Relaxed structures: I-42d CuInS2(101) on Pnnm RuAs2(001)

2 cells of CuInS2(101) on 2 of RuAs2(001), with [010] along [100]; the film is strained by +0.0% and −1.3% in the plane and +0.8% along its normal. The learned potential PET-MAD placed the film on the substrate, for up to three pairs of terminations. DFT then relaxed up to 6 Å on each side of the interface, with the rest of the substrate held and the rest of the film rigid, and the same atoms of each slab alone.

The interface (60 As, 20 Cu, 20 In, 30 Ru and 40 S atoms), relaxed in r2SCAN+rVV10:
170
Lattice="5.4274 0 0 0 12.3855 0 0 0 60.48" pbc="T T F"
As 0.889 2.238 7.063
As 4.548 3.947 7.067
As 0.889 8.431 7.063
As 4.548 10.14 7.067
Ru 5.427 -0.001 7.179
Ru 5.427 6.192 7.179
As 3.645 0.828 8.48
Ru 2.716 3.097 8.527
As 1.792 5.37 8.476
As 3.645 7.021 8.48
Ru 2.716 9.289 8.527
As 1.792 11.563 8.476
Ru 0.002 0 10.023
As 0.922 2.262 10.002
As 4.51 3.929 10.005
Ru 0.002 6.193 10.023
As 0.922 8.454 10.002
As 4.51 10.122 10.005
As 3.645 0.828 11.493
Ru 2.714 3.097 11.49
As 1.788 5.369 11.493
As 3.645 7.021 11.493
Ru 2.714 9.289 11.49
As 1.788 11.562 11.493
Ru 0 0 12.99
As 0.925 2.269 12.99
As 4.502 3.923 12.99
Ru 0 6.193 12.99
As 0.925 8.462 12.99
As 4.502 10.116 12.99
As 3.639 0.827 14.486
Ru 2.714 3.096 14.486
As 1.789 5.366 14.486
As 3.639 7.02 14.486
Ru 2.714 9.289 14.486
As 1.789 11.559 14.486
Ru 0 0 15.982
As 0.925 2.269 15.982
As 4.502 3.923 15.982
Ru 0 6.193 15.982
As 0.925 8.462 15.982
As 4.502 10.116 15.982
As 3.639 0.827 17.478
Ru 2.714 3.096 17.478
As 1.789 5.366 17.478
As 3.639 7.02 17.478
Ru 2.714 9.289 17.478
As 1.789 11.559 17.478
Ru 0 0 18.973
As 0.925 2.269 18.973
As 4.502 3.923 18.973
Ru 0 6.193 18.973
As 0.925 8.462 18.973
As 4.502 10.116 18.973
As 3.639 0.827 20.469
Ru 2.714 3.096 20.469
As 1.789 5.366 20.469
As 3.639 7.02 20.469
Ru 2.714 9.289 20.469
As 1.789 11.559 20.469
Ru 0 0 21.965
As 0.925 2.269 21.965
As 4.502 3.923 21.965
Ru 0 6.193 21.965
As 0.925 8.462 21.965
As 4.502 10.116 21.965
As 3.637 0.82 23.468
Ru 2.702 3.095 23.451
As 1.784 5.367 23.463
As 3.634 7.021 23.455
Ru 2.72 9.294 23.469
As 1.785 11.563 23.479
As 0.904 2.265 24.922
As 4.487 3.926 24.924
Ru 5.415 6.195 24.931
As 0.936 8.462 24.929
As 4.512 10.12 24.968
Ru 5.424 12.382 24.953
Ru 2.694 3.093 26.397
As 3.647 0.836 26.464
As 1.747 5.348 26.489
As 3.653 7.016 26.478
Ru 2.739 9.297 26.455
As 1.784 11.578 26.54
As 0.873 8.546 27.828
Ru 5.42 0.05 27.919
As 0.954 2.256 27.857
As 4.48 3.865 27.879
Ru 0.022 6.223 27.861
As 4.438 10.18 28.027
S 3.873 0.968 29.585
S 0.733 7.362 29.759
In 1.875 11.792 29.78
In 4.845 4.838 30.22
S 3.73 9.906 30.481
S 1.282 3.334 30.813
In 2.625 7.891 31.385
In 5.173 1.498 31.563
S 3.761 5.848 32.189
S 1.132 11.981 32.212
Cu 5.028 10.274 32.359
Cu 2.365 4.073 32.667
S 0.932 8.461 33.154
S 3.578 2.226 33.306
Cu 5.17 6.633 33.844
Cu 2.47 0.308 33.913
S 3.836 10.905 34.293
S 1.033 4.804 34.358
In 5.125 2.849 35.094
In 2.411 9.042 35.094
S 1.227 0.998 35.715
S 3.94 7.191 35.715
In 2.411 5.343 36.341
In 5.125 11.536 36.341
S 3.78 3.417 37.097
S 1.066 9.61 37.097
Cu 2.417 1.633 37.579
Cu 5.131 7.826 37.579
S 0.898 5.969 38.201
S 3.611 12.162 38.201
Cu 5.128 4.11 38.822
Cu 2.414 10.303 38.822
S 1.067 2.332 39.3
S 3.781 8.525 39.3
In 5.125 0.411 40.061
In 2.411 6.604 40.061
S 3.94 4.753 40.683
S 1.227 10.945 40.683
In 2.411 2.905 41.309
In 5.125 9.097 41.309
S 3.78 0.979 42.065
S 1.066 7.172 42.065
Cu 5.131 5.388 42.547
Cu 2.417 11.58 42.547
S 0.898 3.531 43.168
S 3.611 9.723 43.168
Cu 5.128 1.672 43.79
Cu 2.414 7.865 43.79
S 3.781 6.086 44.268
S 1.067 12.279 44.268
In 2.411 4.165 45.029
In 5.125 10.358 45.029
S 3.94 2.314 45.651
S 1.227 8.507 45.651
In 2.411 0.466 46.276
In 5.125 6.659 46.276
S 1.066 4.733 47.032
S 3.78 10.926 47.032
Cu 5.131 2.949 47.514
Cu 2.417 9.142 47.514
S 0.898 1.092 48.136
S 3.611 7.285 48.136
Cu 2.432 5.415 48.745
Cu 5.146 11.608 48.745
S 3.8 3.649 49.246
S 1.087 9.842 49.246
In 2.42 1.742 49.985
In 5.134 7.934 49.985
S 1.176 6.019 50.568
S 3.889 12.212 50.568
In 5.028 4.229 51.367
In 2.314 10.422 51.367
S 0.937 2.16 51.947
S 3.651 8.353 51.947
Cu 0.01 0.01 52.143
Cu 2.724 6.203 52.143
Cu 2.426 3.453 52.788
Cu 5.139 9.646 52.788
S 3.886 4.857 53.435
S 1.172 11.05 53.435

The strained slab of I-42d CuInS2(101) alone (20 Cu, 20 In and 40 S atoms), relaxed in r2SCAN+rVV10:
80
Lattice="5.4274 0 0 0 12.3855 0 0 0 38.4" pbc="T T F"
S 3.736 1.071 7.188
S 1.021 7.261 7.185
S 1.279 3.452 8.389
S 3.993 9.646 8.389
In 0.051 5.519 8.467
In 2.767 11.713 8.466
In 5.121 1.725 9.071
In 2.405 7.917 9.069
S 3.635 5.911 9.995
S 0.923 12.103 9.994
Cu 2.266 4.069 10.351
Cu 4.98 10.261 10.351
S 3.603 2.276 11
S 0.89 8.468 11
Cu 2.409 0.424 11.607
Cu 5.122 6.616 11.606
S 1.02 4.804 12.131
S 3.733 10.997 12.13
In 5.099 2.869 12.873
In 2.385 9.061 12.873
S 1.2 1.017 13.495
S 3.914 7.21 13.495
In 2.385 5.362 14.12
In 5.098 11.555 14.12
S 3.753 3.437 14.877
S 1.04 9.629 14.877
Cu 2.391 1.652 15.358
Cu 5.105 7.845 15.358
S 0.871 5.988 15.98
S 3.585 12.181 15.98
Cu 5.102 4.129 16.601
Cu 2.388 10.322 16.601
S 1.041 2.351 17.079
S 3.755 8.544 17.079
In 5.099 0.43 17.841
In 2.385 6.623 17.841
S 3.914 4.772 18.462
S 1.2 10.964 18.462
In 2.385 2.924 19.088
In 5.098 9.116 19.088
S 3.753 0.998 19.844
S 1.04 7.191 19.844
Cu 5.105 5.407 20.326
Cu 2.391 11.599 20.326
S 0.871 3.55 20.948
S 3.585 9.742 20.948
Cu 5.102 1.691 21.569
Cu 2.388 7.884 21.569
S 3.755 6.105 22.047
S 1.041 12.298 22.047
In 2.385 4.184 22.808
In 5.099 10.377 22.808
S 3.914 2.333 23.43
S 1.2 8.526 23.43
In 2.385 0.485 24.056
In 5.098 6.678 24.056
S 1.04 4.752 24.812
S 3.753 10.945 24.812
Cu 5.105 2.968 25.294
Cu 2.391 9.161 25.294
S 0.871 1.111 25.915
S 3.585 7.304 25.915
Cu 2.406 5.434 26.524
Cu 5.12 11.627 26.524
S 3.774 3.668 27.026
S 1.06 9.861 27.026
In 2.394 1.761 27.764
In 5.108 7.954 27.764
S 1.149 6.038 28.348
S 3.863 12.231 28.348
In 5.002 4.248 29.146
In 2.288 10.441 29.146
S 0.911 2.179 29.727
S 3.625 8.372 29.727
Cu 5.411 0.029 29.923
Cu 2.698 6.222 29.923
Cu 2.4 3.472 30.567
Cu 5.113 9.665 30.567
S 3.859 4.876 31.215
S 1.146 11.069 31.215

The interface (60 As, 20 Cu, 20 In, 30 Ru and 40 S atoms), relaxed in r2SCAN+rVV10:
170
Lattice="5.4274 0 0 0 12.3855 0 0 0 60.48" pbc="T T F"
As 0.889 2.238 7.013
As 4.548 3.947 7.017
As 0.889 8.431 7.013
As 4.548 10.14 7.017
Ru 5.427 -0.001 7.129
Ru 5.427 6.192 7.129
As 3.645 0.828 8.43
As 1.792 5.37 8.426
As 3.645 7.021 8.43
As 1.792 11.563 8.426
Ru 2.716 3.097 8.477
Ru 2.716 9.289 8.477
Ru 0.002 0 9.972
As 0.922 2.262 9.952
As 4.51 3.929 9.955
Ru 0.002 6.193 9.972
As 0.922 8.454 9.952
As 4.51 10.122 9.955
As 3.645 0.828 11.443
Ru 2.714 3.097 11.439
As 1.788 5.369 11.442
As 3.645 7.021 11.443
Ru 2.714 9.289 11.439
As 1.788 11.562 11.442
Ru 0 0 12.94
As 0.925 2.269 12.94
As 4.502 3.923 12.94
Ru 0 6.193 12.94
As 0.925 8.462 12.94
As 4.502 10.116 12.94
As 3.639 0.827 14.436
Ru 2.714 3.096 14.436
As 1.789 5.366 14.436
As 3.639 7.02 14.436
Ru 2.714 9.289 14.436
As 1.789 11.559 14.436
Ru 0 0 15.931
As 0.925 2.269 15.931
As 4.502 3.923 15.931
Ru 0 6.193 15.931
As 0.925 8.462 15.931
As 4.502 10.116 15.931
As 3.639 0.827 17.427
Ru 2.714 3.096 17.427
As 1.789 5.366 17.427
As 3.639 7.02 17.427
Ru 2.714 9.289 17.427
As 1.789 11.559 17.427
Ru 0 0 18.923
As 0.925 2.269 18.923
As 4.502 3.923 18.923
Ru 0 6.193 18.923
As 0.925 8.462 18.923
As 4.502 10.116 18.923
As 3.639 0.827 20.419
Ru 2.714 3.096 20.419
As 1.789 5.366 20.419
As 3.639 7.02 20.419
Ru 2.714 9.289 20.419
As 1.789 11.559 20.419
Ru 0 0 21.915
As 0.925 2.269 21.915
As 4.502 3.923 21.915
Ru 0 6.193 21.915
As 0.925 8.462 21.915
As 4.502 10.116 21.915
As 3.639 0.825 23.405
Ru 2.719 3.1 23.399
As 1.792 5.372 23.416
As 3.64 7.024 23.414
Ru 2.705 9.294 23.422
As 1.786 11.56 23.419
As 0.94 2.269 24.85
As 4.519 3.932 24.873
Ru 0.007 6.194 24.893
As 0.912 8.474 24.903
As 4.475 10.127 24.931
Ru 0.001 12.384 24.871
Ru 2.761 3.116 26.343
As 3.674 0.838 26.407
As 3.628 7.038 26.391
Ru 2.696 9.307 26.436
As 1.756 5.389 26.476
As 1.756 11.589 26.464
As 0.946 2.342 27.7
Ru 0.034 0.1 27.82
Ru 5.323 6.239 27.832
As 0.819 8.457 27.812
As 4.568 3.907 27.855
As 4.452 10.162 28.074
Cu 2.694 8.994 29.238
Cu 4.977 2.208 29.626
S 3.652 6.717 29.561
S 0.411 0.138 30.095
Cu 4.535 10.547 30.447
Cu 2.588 5.129 30.662
S 1.062 9.206 30.889
S 3.463 3.049 31.011
In 5.005 7.296 31.516
In 2.146 1.007 31.632
S 1.06 5.434 32.271
S 3.682 11.552 32.343
In 4.985 3.558 32.942
In 2.257 9.66 32.996
S 3.701 7.763 33.627
S 0.875 1.611 33.7
Cu 2.257 6.045 34.15
Cu 4.942 12.213 34.144
S 3.434 4.163 34.782
S 0.72 10.356 34.782
Cu 2.237 2.304 35.404
Cu 4.951 8.497 35.404
S 3.604 0.526 35.882
S 0.89 6.718 35.882
In 4.948 4.798 36.643
In 2.234 10.99 36.643
S 1.049 2.946 37.264
S 3.763 9.139 37.264
In 4.947 1.098 37.89
In 2.234 7.291 37.89
S 3.602 5.366 38.646
S 0.889 11.558 38.646
Cu 2.24 3.582 39.128
Cu 4.954 9.774 39.128
S 3.434 1.724 39.75
S 0.72 7.917 39.75
Cu 4.951 6.058 40.371
Cu 2.237 12.251 40.371
S 0.89 4.28 40.849
S 3.604 10.473 40.849
In 4.948 2.359 41.61
In 2.234 8.552 41.61
S 1.049 0.508 42.232
S 3.763 6.701 42.232
In 2.234 4.853 42.858
In 4.947 11.045 42.858
S 3.602 2.927 43.614
S 0.889 9.12 43.614
Cu 2.24 1.143 44.096
Cu 4.954 7.336 44.096
S 0.72 5.479 44.717
S 3.434 11.671 44.717
Cu 4.951 3.62 45.339
Cu 2.237 9.813 45.339
S 0.89 1.841 45.817
S 3.604 8.034 45.817
In 2.234 6.113 46.578
In 4.948 12.306 46.578
S 3.763 4.262 47.2
S 1.049 10.455 47.2
In 2.234 2.414 47.825
In 4.947 8.607 47.825
S 3.58 0.477 48.568
S 0.867 6.67 48.568
Cu 4.969 4.857 49.088
Cu 2.256 11.049 49.088
S 0.738 3.005 49.697
S 3.451 9.198 49.697
Cu 4.83 1.212 50.346
Cu 2.116 7.405 50.346
S 3.484 5.562 50.701
S 0.77 11.755 50.701
In 2.254 3.556 51.626
In 4.968 9.749 51.626
In 5.329 5.954 52.229
In 2.615 12.147 52.229
S 3.84 1.828 52.307
S 1.127 8.02 52.307
S 0.869 4.211 53.51
S 3.583 10.404 53.51

The strained slab of I-42d CuInS2(101) alone (20 Cu, 20 In and 40 S atoms), relaxed in r2SCAN+rVV10:
80
Lattice="5.4274 0 0 0 12.3855 0 0 0 38.4" pbc="T T F"
S 1.027 0.393 7.181
S 3.74 6.586 7.181
Cu 4.989 1.801 7.797
Cu 2.276 7.993 7.797
Cu 2.568 5.259 8.485
Cu 5.282 11.451 8.485
S 3.517 3.102 8.655
S 0.803 9.295 8.656
In 2.154 1.055 9.257
In 4.867 7.248 9.257
S 1.017 5.455 10.043
S 3.731 11.648 10.043
In 4.981 3.533 10.644
In 2.267 9.725 10.644
S 0.936 1.624 11.378
S 3.65 7.816 11.378
Cu 2.275 6.053 11.873
Cu 4.989 12.246 11.873
S 3.46 4.182 12.489
S 0.746 10.375 12.489
Cu 2.263 2.324 13.11
Cu 4.976 8.516 13.11
S 3.63 0.545 13.588
S 0.916 6.738 13.588
In 4.973 4.817 14.35
In 2.26 11.01 14.35
S 1.075 2.966 14.971
S 3.789 9.159 14.971
In 4.973 1.118 15.597
In 2.259 7.311 15.597
S 3.628 5.385 16.353
S 0.914 11.578 16.353
Cu 2.266 3.601 16.835
Cu 4.979 9.793 16.835
S 3.46 1.744 17.456
S 0.746 7.936 17.456
Cu 4.976 6.078 18.078
Cu 2.263 12.271 18.078
S 0.916 4.299 18.556
S 3.63 10.492 18.556
In 4.973 2.378 19.317
In 2.26 8.571 19.317
S 1.075 0.527 19.939
S 3.789 6.72 19.939
In 2.259 4.872 20.564
In 4.973 11.065 20.564
S 3.628 2.946 21.32
S 0.914 9.139 21.32
Cu 2.266 1.162 21.802
Cu 4.979 7.355 21.802
S 0.746 5.498 22.424
S 3.46 11.691 22.424
Cu 4.976 3.639 23.045
Cu 2.263 9.832 23.045
S 0.916 1.861 23.523
S 3.63 8.053 23.523
In 2.26 6.133 24.285
In 4.973 12.325 24.285
S 3.789 4.282 24.906
S 1.075 10.474 24.906
In 2.259 2.433 25.532
In 4.973 8.626 25.532
S 3.606 0.496 26.274
S 0.892 6.689 26.274
Cu 4.995 4.876 26.795
Cu 2.281 11.069 26.795
S 0.763 3.024 27.404
S 3.477 9.217 27.404
Cu 4.856 1.231 28.053
Cu 2.142 7.424 28.053
S 3.509 5.581 28.408
S 0.796 11.774 28.408
In 2.28 3.575 29.333
In 4.994 9.768 29.333
In 5.354 5.973 29.936
In 2.64 12.166 29.936
S 3.866 1.847 30.013
S 1.152 8.04 30.013
S 0.895 4.23 31.216
S 3.609 10.423 31.216
